Relaxed structures from a DFT study of the aqueous equilibrium [TiO(H2O)5]²⁺ + C4H6O6 ⇌ [TiO(C4H6O6)(H2O)4]²⁺ + H2O; ligand, in any protonation state: L-tartrate

They can include metastable forms and fragments. Learned potentials proposed many of the starting structures.

A dissolved species (4 C, 14 H, 11 O and 1 Ti atoms, charge +2, singlet), relaxed in B3LYP-D4 in a continuum of water:
30
pbc="F F F"
Ti 1.457 -1.494 1.283
O 1.268 0.697 0.263
C 0.641 1.466 -0.444
O 1.284 2.199 -1.33
C -0.883 1.631 -0.362
O -1.398 1.099 0.838
C -1.565 0.969 -1.57
O -1.195 -0.395 -1.695
C -3.089 1.111 -1.41
O -3.636 2.192 -1.375
O -3.766 -0.022 -1.315
H -1.104 2.708 -0.422
H -1.283 1.528 -2.475
O 1.674 -2.946 1.948
O 2.334 -0.309 2.758
O 3.253 -1.38 0.221
O -0.374 -0.997 2.044
O 0.514 -2.04 -0.459
H 0.715 2.831 -1.808
H -1.398 1.785 1.524
H -1.113 -0.628 -2.634
H -3.145 -0.78 -1.362
H 3.025 -0.678 3.335
H 2.574 0.616 2.572
H 3.703 -2.19 -0.072
H 3.367 -0.713 -0.478
H -0.839 -0.243 1.573
H -1.025 -1.687 2.253
H -0.124 -1.401 -0.88
H 0.128 -2.929 -0.52

A dissolved species (4 C, 12 H, 10 O and 1 Ti atoms, charge +2, singlet), relaxed in B3LYP-D4 in a continuum of water:
27
pbc="F F F"
Ti 0.196 -0.878 -1.333
O -0.493 1.174 -1.186
C -0.115 1.753 -0.161
O -0.453 2.988 0.048
C 0.745 0.953 0.812
O 1.008 -0.268 0.181
C 0.024 0.733 2.157
O -1.224 0.089 1.964
C 0.919 -0.114 3.076
O 2.052 0.214 3.358
O 0.367 -1.219 3.547
H 1.682 1.504 1.004
H -0.11 1.708 2.652
O -1.414 -1.452 -0.216
O 0.987 -2.404 -1.625
O 1.471 0.021 -2.699
O -1.222 -0.951 -2.863
H -0.09 3.369 0.871
H -1.949 0.627 2.32
H -0.546 -1.299 3.195
H -2.282 -1.638 -0.611
H -1.539 -0.952 0.635
H 1.692 -2.979 -1.964
H 1.282 0.911 -3.046
H 1.838 -0.507 -3.429
H -1.917 -0.271 -2.918
H -0.91 -1.112 -3.771

A dissolved species (4 C, 12 H, 10 O and 1 Ti atoms, charge +2, singlet), relaxed in B3LYP-D4 in a continuum of water:
27
pbc="F F F"
Ti -0.151 -1.111 -2.074
O -0.874 -1.823 -0.276
C -0.937 -1.2 0.802
O -1.358 -1.789 1.859
C -0.54 0.274 0.836
O 0.024 0.534 -0.429
C 0.475 0.65 1.958
O 1.037 1.909 1.687
C -0.186 0.713 3.338
O 0.153 1.722 4.094
O -0.976 -0.139 3.733
H -1.47 0.855 0.974
H 1.255 -0.128 2.018
O -1.931 -0.175 -2.467
O 1.772 -1.52 -1.486
O 0.695 0.295 -3.374
O -0.377 -2.42 -2.995
H -1.292 -1.185 2.692
H 0.079 1.489 -0.6
H 1.933 1.806 1.332
H 0.757 2.311 3.587
H -2.139 0.73 -2.178
H -2.502 -0.395 -3.223
H 2.332 -0.877 -1.017
H 2.348 -2.158 -1.94
H 1.644 0.498 -3.308
H 0.232 1.134 -3.544

A dissolved species (4 C, 14 H, 11 O and 1 Ti atoms, charge +2, singlet), relaxed in B3LYP-D4 in a continuum of water:
30
pbc="F F F"
Ti 1.275 -0.505 -0.654
O -0.265 -1.823 -0.012
C -1.279 -1.307 0.492
O -2.223 -2.029 0.978
C -1.314 0.214 0.46
O -0.065 0.599 -0.007
C -1.6 0.891 1.833
O -1.299 2.261 1.784
C -3.067 0.748 2.242
O -3.628 1.816 2.749
O -3.693 -0.3 2.127
H -2.102 0.514 -0.257
H -1.007 0.384 2.615
O 1.989 1.543 -0.885
O 0.431 -0.278 -2.615
O 2.285 -0.776 0.798
O 3.203 -0.568 -1.774
O 1.61 -2.461 -1.412
H 3.215 -0.203 -2.675
H -0.405 2.417 2.124
H 2.253 -2.572 -2.132
H -2.925 -1.442 1.44
H 0.857 -3.054 -1.572
H 3.956 -0.164 -1.309
H -2.98 2.557 2.722
H 1.261 2.173 -0.746
H 2.142 -0.359 1.665
H 0.087 0.589 -2.888
H 2.451 1.819 -1.694
H 0.836 -0.684 -3.399

A dissolved species with 12 outer waters (4 C, 36 H, 22 O and 1 Ti atoms, charge +2, singlet), relaxed in B3LYP-D4 in a continuum of water:
63
pbc="F F F"
Ti 1.633 -0.569 -1.304
O 0.497 1.261 -0.936
C 0.734 1.8 0.158
O 0.082 2.849 0.516
C 1.836 1.152 1.007
O 2.357 0.093 0.252
C 1.297 0.633 2.354
O 0.124 -0.136 2.188
C 2.378 -0.211 3.039
O 3.497 0.202 3.264
O 1.995 -1.43 3.386
H 2.615 1.909 1.204
H 1.109 1.49 3.018
O 0.139 -1.501 -0.134
O 2.45 -2.08 -1.644
O 2.782 0.591 -2.485
O 0.255 -0.686 -2.813
H 0.079 3.173 1.537
H -0.648 0.363 2.594
H 1.056 -1.542 3.115
H -0.753 -1.714 -0.536
H -0.02 -1.056 0.738
H 2.159 -3.047 -1.812
H 2.846 1.572 -2.279
H 2.738 0.464 -3.481
H -0.608 -0.191 -2.707
H 0.005 -1.613 -3.091
O -0.199 3.536 2.87
H -0.845 2.822 3.133
H -0.687 4.374 2.903
O -2.256 0.603 5.839
H -2.485 -0.337 5.925
H -2.989 1.071 6.269
O -2.184 -2.075 -1.282
H -2.945 -2.33 -0.739
H -2.397 -1.198 -1.688
O -1.736 1.366 3.271
H -1.984 1.09 4.188
H -2.562 1.352 2.731
O 0.801 -4.162 0.668
H -0.017 -4.552 1.011
H 0.575 -3.226 0.478
O -2.596 2.349 -0.659
H -1.742 2.647 -0.297
H -3.08 1.982 0.115
O 2.634 0.253 -5.09
H 1.758 -0.111 -5.3
H 3.262 -0.416 -5.408
O 1.511 -4.451 -1.979
H 0.71 -4.162 -2.473
H 1.206 -4.546 -1.045
O -2.169 0.373 -2.444
H -2.692 0.586 -3.232
H -2.316 1.121 -1.8
O 2.936 3.13 -1.819
H 2.097 3.59 -1.98
H 3.6 3.645 -2.303
O -0.614 -3.177 -3.231
H -1.041 -3.433 -4.063
H -1.341 -3.009 -2.587
O -3.913 1.301 1.578
H -4.248 0.4 1.441
H -4.688 1.817 1.852

A dissolved species with 12 outer waters (4 C, 36 H, 22 O and 1 Ti atoms, charge +2, singlet), relaxed in B3LYP-D4 in a continuum of water:
63
pbc="F F F"
Ti 0.795 -0.859 -0.696
O -0.244 1.07 -0.54
C 0.114 1.758 0.438
O -0.421 2.891 0.685
C 1.231 1.167 1.305
O 1.634 -0.02 0.681
C 0.772 0.87 2.746
O -0.295 -0.048 2.782
C 1.957 0.313 3.548
O 3.027 0.881 3.637
O 1.717 -0.838 4.156
H 2.064 1.89 1.343
H 0.489 1.817 3.232
O -0.704 -1.482 0.556
O 1.77 -2.355 -0.846
O 1.744 0.115 -2.2
O -0.607 -1.376 -2.122
H -0.046 3.458 1.514
H -1.124 0.41 3.153
H 0.793 -1.1 3.936
H -1.651 -1.273 0.263
H -0.606 -1.061 1.454
H 1.782 -3.038 -1.538
H 1.138 0.567 -2.868
H 2.36 -0.458 -2.754
H -1.321 -0.727 -2.309
H -0.204 -1.614 -3.016
O 3.155 -1.429 -3.793
H 3.798 -2.068 -3.374
H 3.662 -0.939 -4.459
O 4.913 -3.076 -2.609
H 4.816 -2.91 -1.638
H 4.711 -4.016 -2.728
O 4.445 -2.396 0.009
H 4.592 -3.075 0.684
H 3.473 -2.367 -0.119
O 0.515 -1.824 -4.453
H 0.291 -2.609 -4.976
H 1.492 -1.843 -4.317
O -2.364 1.185 3.693
H -2.919 1.346 2.888
H -2.062 2.068 4
O -2.243 0.809 -2.402
H -1.778 1.338 -1.724
H -2.997 1.331 -2.714
O -3.785 1.466 1.389
H -3.6 0.65 0.864
H -4.746 1.473 1.513
O -3.121 -0.746 -0.133
H -3.029 -0.312 -1.005
H -3.805 -1.455 -0.237
O 0.127 1.017 -4.091
H 0.135 0.144 -4.53
H -0.749 1.051 -3.654
O 0.371 4.267 2.584
H 0.3 5.209 2.362
H -0.239 4.115 3.353
O -5.002 -2.71 -0.292
H -4.637 -3.565 -0.573
H -5.714 -2.53 -0.926
O -1.321 3.639 4.609
H -0.859 3.489 5.451
H -1.988 4.316 4.81

A dissolved species with 12 outer waters (4 C, 38 H, 23 O and 1 Ti atoms, charge +2, singlet), relaxed in B3LYP-D4 in a continuum of water:
66
pbc="F F F"
Ti 0.652 -0.533 1.573
O 0.318 1.488 0.476
C -0.241 2.163 -0.382
O 0.457 2.804 -1.274
C -1.768 2.269 -0.449
O -2.362 1.751 0.726
C -2.286 1.508 -1.685
O -1.907 0.151 -1.672
C -3.816 1.606 -1.747
O -4.418 2.665 -1.754
O -4.447 0.45 -1.807
H -2.024 3.33 -0.575
H -1.905 2.012 -2.588
O 0.872 -1.974 2.312
O 1.821 0.591 2.822
O 2.222 -0.584 0.25
O -1.06 0.119 2.492
O -0.578 -1.3 0.086
H -0.055 3.434 -1.948
H -2.698 2.485 1.262
H -1.325 -0.076 -2.461
H -3.767 -0.263 -1.795
H 2.595 0.052 3.17
H 2.208 1.45 2.469
H 2.989 -1.173 0.494
H 2.575 0.26 -0.144
H -1.568 0.723 1.891
H -1.685 -0.611 2.805
H -1.119 -0.684 -0.479
H -1.173 -2.063 0.363
O 2.898 2.785 1.826
H 3.103 2.506 0.903
H 3.754 2.992 2.231
O -0.302 -0.623 -3.592
H 0.315 0.066 -3.883
H 0.252 -1.274 -3.1
O 1.82 -4.018 0.65
H 1.637 -3.674 -0.245
H 1.444 -3.333 1.249
O 1.066 -2.404 -1.893
H 1.909 -1.946 -1.749
H 0.495 -2.048 -1.177
O -3.093 5.08 -2.212
H -3.588 5.564 -2.89
H -3.603 4.254 -2.055
O -0.61 4.36 -2.915
H -1.545 4.632 -2.689
H -0.662 3.942 -3.789
O 3.079 1.758 -0.746
H 2.312 2.195 -1.167
H 3.814 1.825 -1.374
O -2.543 -1.9 3.223
H -2.475 -2.479 2.425
H -3.489 -1.717 3.332
O 4.042 -2.329 1.096
H 4.877 -2.493 0.633
H 3.48 -3.121 0.944
O -2.092 -3.291 0.894
H -2.859 -3.479 0.332
H -1.564 -4.136 0.937
O 3.81 -0.989 3.552
H 4.648 -0.551 3.768
H 3.988 -1.5 2.73
O -0.522 -5.474 1.067
H -0.667 -6.141 0.379
H 0.365 -5.089 0.874

A dissolved species with 12 outer waters (4 C, 38 H, 23 O and 1 Ti atoms, charge +2, singlet), relaxed in B3LYP-D4 in a continuum of water:
66
pbc="F F F"
Ti 0.956 -1.049 0.808
O 0.708 1.357 0.058
C 0.068 2.172 -0.602
O 0.677 3.165 -1.183
C -1.447 2.073 -0.799
O -2.029 1.193 0.13
C -1.74 1.626 -2.248
O -1.116 0.399 -2.556
C -3.251 1.482 -2.449
O -4.046 2.377 -2.223
O -3.646 0.306 -2.898
H -1.856 3.086 -0.671
H -1.405 2.416 -2.94
O 1.073 -2.6 1.31
O 1.999 -0.208 2.288
O 2.699 -0.866 -0.337
O -0.804 -0.531 1.66
O -0.069 -1.433 -0.948
H 0.078 3.87 -1.654
H -2.833 1.628 0.527
H -0.387 0.537 -3.237
H -2.843 -0.253 -3.015
H 2.129 -0.672 3.186
H 2.33 0.736 2.273
H 3.361 -1.519 0.004
H 2.596 -1.046 -1.312
H -1.307 0.148 1.122
H -1.423 -1.29 1.914
H -0.501 -0.694 -1.462
H -0.743 -2.162 -0.842
O -4.154 2.463 1.085
H -4.856 2.429 0.415
H -4.551 2.072 1.88
O -2.221 -2.631 2.279
H -1.552 -3.047 2.863
H -2.125 -3.074 1.409
O 2.264 -1.546 4.471
H 1.541 -2.204 4.389
H 3.098 -2.045 4.281
O -1.829 -3.385 -0.439
H -2.659 -3.337 -0.94
H -1.473 -4.268 -0.631
O -3.291 5.02 -1.765
H -3.443 5.211 -0.827
H -3.579 4.086 -1.883
O 3.983 -2.891 0.98
H 4.449 -3.583 0.483
H 3.076 -3.231 1.11
O 4.578 -2.814 3.72
H 5.361 -2.269 3.892
H 4.481 -2.822 2.74
O 0.909 0.705 -4.175
H 1.434 -0.063 -3.849
H 0.732 0.519 -5.11
O 2.058 -1.433 -2.87
H 2.516 -2.16 -3.32
H 1.233 -1.814 -2.513
O 2.68 2.299 1.867
H 2.157 2.228 1.044
H 3.598 2.416 1.575
O -0.662 4.955 -2.384
H -1.624 5.012 -2.129
H -0.287 5.829 -2.194
O 0.123 -3.352 3.761
H 0.527 -3.247 2.869
H 0.279 -4.275 4.011

A dissolved species (4 C, 6 H and 6 O atoms, singlet), relaxed in B3LYP-D4 in a continuum of water:
16
pbc="F F F"
O 2.08 -1.398 1.183
C 1.07 -0.809 1.507
O 0.471 -1.033 2.667
C 0.413 0.262 0.629
O -0.819 0.641 1.212
C 0.196 -0.262 -0.797
O -0.812 -1.247 -0.853
C -0.086 0.891 -1.772
O -1.077 0.682 -2.628
O 0.569 1.913 -1.796
H 1.121 1.105 0.594
H 1.134 -0.72 -1.15
H -0.909 1.607 1.207
H -1.549 -0.977 -0.276
H -0.326 -0.46 2.721
H -1.476 -0.196 -2.447

A dissolved species with 12 outer waters (4 C, 30 H and 18 O atoms, singlet), relaxed in B3LYP-D4 in a continuum of water:
52
pbc="F F F"
O 1.844 -2.018 0.883
C 1.052 -2.509 0.088
O 0.292 -3.543 0.326
C 0.836 -1.903 -1.3
O 1.842 -0.963 -1.598
C -0.582 -1.288 -1.329
O -0.799 -0.41 -0.259
C -0.887 -0.677 -2.701
O -0.598 -1.278 -3.728
O -1.497 0.483 -2.759
H 0.889 -2.702 -2.051
H -1.302 -2.116 -1.222
H -0.186 0.372 -0.281
H 2.009 -0.406 -0.819
H -1.727 0.937 -1.892
H 0.34 -3.859 1.31
O 0.189 1.974 2.4
H 0.428 2.034 1.444
H 0.561 1.111 2.696
O 1.249 4.064 3.842
H 0.857 3.315 3.331
H 0.529 4.379 4.408
O -0.947 -2.108 3.789
H -1.566 -1.796 3.088
H -0.18 -1.497 3.705
O -2.509 -1.065 1.745
H -1.891 -0.908 0.99
H -3.246 -1.577 1.38
O 0.504 1.95 -0.312
H 1.202 2.235 -0.957
H -0.34 2.329 -0.631
O -2.534 1.754 1.811
H -2.697 0.789 1.876
H -1.596 1.852 2.101
O -2.209 2.162 -0.853
H -2.836 2.826 -1.176
H -2.411 2.022 0.113
O 1.227 -0.485 3.171
H 1.994 -0.449 3.762
H 1.519 -1.012 2.396
O 0.278 -4.27 2.776
H -0.268 -5.062 2.904
H -0.224 -3.52 3.208
O 2.428 0.623 -3.833
H 2.141 -0.025 -3.155
H 1.726 0.605 -4.522
O 2.41 2.711 -2.093
H 2.181 3.54 -2.538
H 2.41 2.02 -2.807
O 0.386 0.383 -5.743
H -0.162 1.176 -5.844
H -0.128 -0.202 -5.145

A dissolved species (4 C, 14 H, 11 O and 1 Ti atoms, charge +2, singlet), relaxed in B3LYP-D4 in a continuum of water:
30
pbc="F F F"
Ti 1.553 -0.005 0.551
O -1.157 -2.22 1.302
C -1.661 -1.911 0.238
O -2.889 -2.24 -0.111
C -0.941 -1.138 -0.876
O 0.352 -0.795 -0.496
C -1.758 0.099 -1.307
O -1.882 0.969 -0.208
C -1.077 0.779 -2.499
O -1.382 0.197 -3.642
O -0.338 1.744 -2.405
H -0.894 -1.825 -1.739
H -2.742 -0.254 -1.65
O 1.49 1.765 -0.484
O 3.103 -0.605 -0.102
O 1.303 -1.484 1.964
O 0.016 1.004 1.678
O 2.655 1.011 2.025
H -3.321 -2.757 0.597
H -2.562 1.64 -0.376
H -0.901 0.617 -4.382
H 1.58 2.599 0.007
H 0.747 1.867 -1.141
H 4.018 -0.442 0.182
H 0.384 -1.86 1.88
H 1.483 -1.298 2.901
H -0.293 0.562 2.485
H -0.775 1.099 1.087
H 3.612 1.161 1.951
H 2.28 1.722 2.571

A dissolved species (4 C, 14 H, 11 O and 1 Ti atoms, charge +2, singlet), relaxed in B3LYP-D4 in a continuum of water:
30
pbc="F F F"
Ti 0.072 -1.397 1.476
O -1.44 0.942 -3.015
C -0.834 0.097 -2.204
O -1.074 -1.096 -2.165
C 0.249 0.776 -1.359
O 0.812 -0.127 -0.43
C -0.266 2.044 -0.658
O -1.398 1.736 0.122
C 0.861 2.642 0.194
O 0.959 2.493 1.398
O 1.715 3.335 -0.534
H 1.027 1.097 -2.07
H -0.518 2.778 -1.438
O -0.366 -2.611 2.687
O 0.434 0.045 2.416
O -0.216 -2.667 -0.182
O -1.786 -0.671 1.017
O 2.068 -1.938 1.2
H 2.272 -2.841 0.903
H -2.101 0.477 -3.566
H -0.558 -3.559 2.566
H 2.448 3.669 0.022
H 2.714 -1.706 1.89
H -1.867 2.54 0.395
H -2.33 -1.165 0.38
H -1.763 0.285 0.714
H 0.585 0.978 2.105
H -0.513 -2.178 -0.997
H -0.796 -3.439 -0.069
H 1.609 -0.54 -0.798

A dissolved species (4 C, 14 H, 11 O and 1 Ti atoms, charge +2, singlet), relaxed in B3LYP-D4 in a continuum of water:
30
pbc="F F F"
Ti 0.084 -0.5 -1.518
O 2.783 0.843 0.541
C 2.239 0.35 1.513
O 2.672 0.5 2.749
C 0.987 -0.534 1.455
O 0.627 -0.803 0.141
C -0.167 0.118 2.242
O -0.455 1.371 1.664
C -1.357 -0.845 2.307
O -2.429 -0.438 1.627
O -1.311 -1.876 2.941
H 1.245 -1.479 1.963
H 0.169 0.236 3.284
O 1.863 0.453 -1.902
O 0.434 -2.036 -2.362
O -0.562 0.254 -3.377
O -1.883 -1.073 -1.123
O -0.646 1.418 -0.976
H 3.47 1.066 2.769
H -1.033 1.89 2.246
H -3.169 -1.06 1.78
H 2.306 0.702 -1.043
H 1.885 1.217 -2.502
H 0.182 -2.35 -3.247
H -0.664 1.201 -3.568
H -0.28 -0.18 -4.2
H -2.253 -0.723 -0.286
H -2.551 -0.939 -1.816
H -0.675 1.512 0.016
H -1.509 1.702 -1.318

A dissolved species with 12 outer waters (4 C, 38 H, 23 O and 1 Ti atoms, charge +2, singlet), relaxed in B3LYP-D4 in a continuum of water:
66
pbc="F F F"
Ti 1.324 -1.077 -0.176
O -1.758 -2.819 0.34
C -2.125 -2.469 -0.78
O -3.35 -2.543 -1.212
C -1.153 -1.926 -1.838
O 0.13 -1.776 -1.325
C -1.687 -0.603 -2.434
O -1.791 0.341 -1.403
C -0.768 -0.151 -3.571
O -0.974 -0.813 -4.679
O 0.069 0.737 -3.447
H -1.141 -2.677 -2.648
H -2.668 -0.817 -2.887
O 1.656 0.596 -1.305
O 2.821 -1.978 -0.615
O 0.71 -2.373 1.307
O -0.168 0.192 0.67
O 2.445 -0.124 1.262
H -4.031 -2.873 -0.509
H -1.992 1.265 -1.723
H -0.316 -0.55 -5.413
H 1.734 1.464 -0.799
H 1.024 0.739 -2.056
H 3.671 -1.906 -0.125
H -0.224 -2.624 1.092
H 0.743 -2.045 2.251
H -0.699 -0.064 1.469
H -0.826 0.351 -0.057
H 3.36 -0.451 1.434
H 2.119 0.433 2.027
O 3.384 4.663 -1.173
H 3.621 5.427 -0.624
H 4.235 4.297 -1.463
O 1.813 2.837 0.057
H 2.188 2.625 0.927
H 2.419 3.511 -0.35
O 0.731 -1.381 3.792
H 1.026 -1.861 4.58
H 1.153 -0.49 3.821
O -0.838 2.402 3.041
H -0.892 2.79 2.138
H -1.322 1.552 2.987
O -2.205 2.913 -1.831
H -1.687 3.205 -1.04
H -1.736 3.285 -2.594
O -5.151 -3.205 0.484
H -4.731 -2.98 1.348
H -5.336 -4.156 0.525
O 1.562 1.209 3.346
H 0.715 1.729 3.239
H 2.177 1.771 3.84
O 4.843 -1.351 1.188
H 5.116 -1.994 1.862
H 5.648 -0.863 0.952
O -0.798 3.561 0.46
H -0.837 4.52 0.599
H 0.157 3.364 0.288
O 0.639 -0.207 -6.623
H 1.251 0.508 -6.383
H 1.213 -0.954 -6.862
O -3.436 -2.426 2.494
H -3.323 -3.041 3.236
H -2.797 -2.721 1.808
O -1.636 -0.291 2.892
H -2.364 -0.943 2.792
H -0.938 -0.761 3.397

A dissolved species with 12 outer waters (4 C, 38 H, 23 O and 1 Ti atoms, charge +2, singlet), relaxed in B3LYP-D4 in a continuum of water:
66
pbc="F F F"
Ti 0.875 -0.391 -0.129
O -1.599 -2.948 0.163
C -2.091 -2.556 -0.888
O -3.263 -2.933 -1.327
C -1.379 -1.604 -1.863
O -0.144 -1.19 -1.378
C -2.282 -0.395 -2.215
O -2.531 0.344 -1.047
C -1.604 0.41 -3.324
O -1.821 -0.082 -4.507
O -0.919 1.408 -3.094
H -1.232 -2.19 -2.788
H -3.216 -0.793 -2.64
O 0.615 1.478 -0.926
O 2.562 -0.611 -0.729
O 0.791 -2.125 0.95
O -0.843 0.174 0.995
O 1.72 0.558 1.531
H -3.723 -3.586 -0.69
H -2.642 1.325 -1.189
H -1.317 0.401 -5.274
H 0.308 2.234 -0.338
H 0.011 1.49 -1.715
H 3.306 -0.05 -0.397
H -0.099 -2.542 0.816
H 1.054 -2.117 1.908
H -1.107 -0.387 1.767
H -1.602 0.224 0.36
H 2.655 0.862 1.39
H 1.23 1.253 2.058
O 3.971 -2.47 1.443
H 3.519 -2.079 0.674
H 3.34 -2.329 2.178
O 0.424 2.42 2.923
H 0.989 2.972 3.485
H -0.267 2.025 3.524
O -1.437 -1.219 3.233
H -2.209 -1.808 3.237
H -0.681 -1.781 3.47
O -0.355 3.434 0.537
H -0.14 3.166 1.467
H 0.052 4.304 0.406
O -2.74 2.991 -0.895
H -1.935 3.195 -0.368
H -2.651 3.522 -1.701
O 5.977 -0.647 1.857
H 5.311 -1.377 1.777
H 6.106 -0.523 2.81
O -1.404 1.248 4.499
H -2.283 1.652 4.432
H -1.502 0.349 4.109
O 0.303 3.088 -4.963
H 1.26 3.111 -4.806
H -0.066 2.559 -4.223
O 1.913 -1.754 3.313
H 1.666 -1.95 4.23
H 1.899 -0.784 3.22
O -4.522 -4.613 0.195
H -3.946 -5.006 0.871
H -5.234 -4.182 0.696
O -0.656 1.055 -6.475
H -0.188 1.836 -6.082
H 0.042 0.489 -6.843
O 4.213 1.027 0.701
H 4.572 1.886 0.434
H 4.944 0.53 1.156
